Relaxed surfaces of La3MgO (Pm-3m)

Miller indices refer to the conventional cell with roughly a = 5.1 Å. A slab's termination, or an adsorbate's site, needn't be the most stable one. Unless it was free, the lattice is the bulk crystal's, which may come from another functional.

A (100) slab (6 La, 2 Mg and 2 O atoms), relaxed in RPBE with the first 5 atoms held:
10
Lattice="5.1787 0 0 0 5.1787 0 0 0 23.4081" pbc="T T F"
La 2.589 0 6.549
La 0 2.589 6.549
O 2.589 2.589 6.526
Mg 0 0 9.159
La 2.589 2.589 9.159
La 2.589 0 11.721
La 0 2.589 11.721
O 2.589 2.589 11.779
Mg 0 0 14.032
La 2.589 2.589 14.171

A (100) slab (6 La, 2 Mg and 2 O atoms), relaxed in RPBE with the first 5 atoms held:
10
Lattice="5.1787 0 0 0 5.1787 0 0 0 23.4081" pbc="T T F"
La 2.589 2.589 6.734
Mg 0 0 6.855
La 2.589 0 9.159
La 0 2.589 9.159
O 2.589 2.589 9.159
La 2.589 2.589 11.709
Mg 0 0 11.839
La 2.589 0 14.365
La 0 2.589 14.365
O 2.589 2.589 14.378

A (100) slab with H added as an adsorbate (1 H, 6 La, 2 Mg and 2 O atoms), relaxed in RPBE with the first 5 atoms held:
11
Lattice="5.1787 0 0 0 5.1787 0 0 0 23.4081" pbc="T T F"
La 2.589 2.589 6.734
Mg 0 0 6.855
La 2.589 0 9.159
La 0 2.589 9.159
O 2.589 2.589 9.159
La 2.589 2.59 11.714
Mg 0 0 11.8
La 0 2.589 14.355
O 2.589 2.589 14.414
La 2.589 5.178 14.355
H 0 5.178 15.052

A (100) slab with H added as an adsorbate (1 H, 6 La, 2 Mg and 2 O atoms), relaxed in RPBE with the first 5 atoms held:
11
Lattice="5.1787 0 0 0 5.1787 0 0 0 23.4081" pbc="T T F"
La 2.589 0 6.549
La 0 2.589 6.549
O 2.589 2.589 6.526
Mg 0 0 9.159
La 2.589 2.589 9.159
La 2.589 5.158 11.704
La 0 2.587 11.768
O 2.589 2.574 11.78
Mg 0 0.024 14.037
H 0 2.24 14.215
La 2.589 2.559 14.226

A (100) slab with OH added as an adsorbate (1 H, 6 La, 2 Mg and 3 O atoms), relaxed in RPBE with the first 5 atoms held:
12
Lattice="5.1787 0 0 0 5.1787 0 0 0 23.4081" pbc="T T F"
La 2.589 2.589 6.734
Mg 0 0 6.855
La 2.589 0 9.159
La 0 2.589 9.159
O 2.589 2.589 9.159
La 2.598 2.598 11.727
Mg 5.144 5.144 11.852
O 2.422 2.422 14.2
La 2.678 0.012 14.511
La 0.012 2.678 14.511
O 3.948 3.948 16.193
H 4.496 4.496 16.78

A (100) slab with OH added as an adsorbate (1 H, 6 La, 2 Mg and 3 O atoms), relaxed in RPBE with the first 5 atoms held:
12
Lattice="5.1787 0 0 0 5.1787 0 0 0 23.4081" pbc="T T F"
La 2.589 0 6.549
La 0 2.589 6.549
O 2.589 2.589 6.526
Mg 0 0 9.159
La 2.589 2.589 9.159
La 2.588 0.001 11.733
La 5.178 2.588 11.734
O 2.589 2.589 11.765
Mg 5.178 5.177 14.015
La 2.586 2.588 14.59
O 2.547 2.591 16.709
H 2.514 2.576 17.674
